Relaxed structures from a DFT study of gaseous AlH(NH2)2; name: diamidohydridoaluminium

They can include metastable forms and fragments. An ion may have rearranged or come apart. Learned potentials proposed many of the starting structures.

The neutral form of AlH(NH2)2 (1 Al, 5 H and 2 N atoms, singlet), relaxed in ωB97X-D3(BJ):
8
pbc="F F F"
Al -0.109 -0.517 -0.291
H -0.394 -1.871 -1.05
N 1.348 0.418 -0.669
H 1.622 1.29 -0.247
H 2.029 0.137 -1.356
N -1.247 0.062 0.939
H -1.16 0.907 1.481
H -2.09 -0.427 1.194

The cation of AlH(NH2)2 (1 Al, 5 H and 2 N atoms, charge +1, doublet), relaxed in ωB97X-D3(BJ):
8
pbc="F F F"
Al -0.019 -0.729 -0.433
H -0.497 -2.099 -0.971
N 1.307 0.392 -0.595
H 2.106 0.246 -1.2
H 1.413 1.277 -0.119
N -1.201 0.128 0.848
H -1.016 1.033 1.286
H -2.093 -0.246 1.183
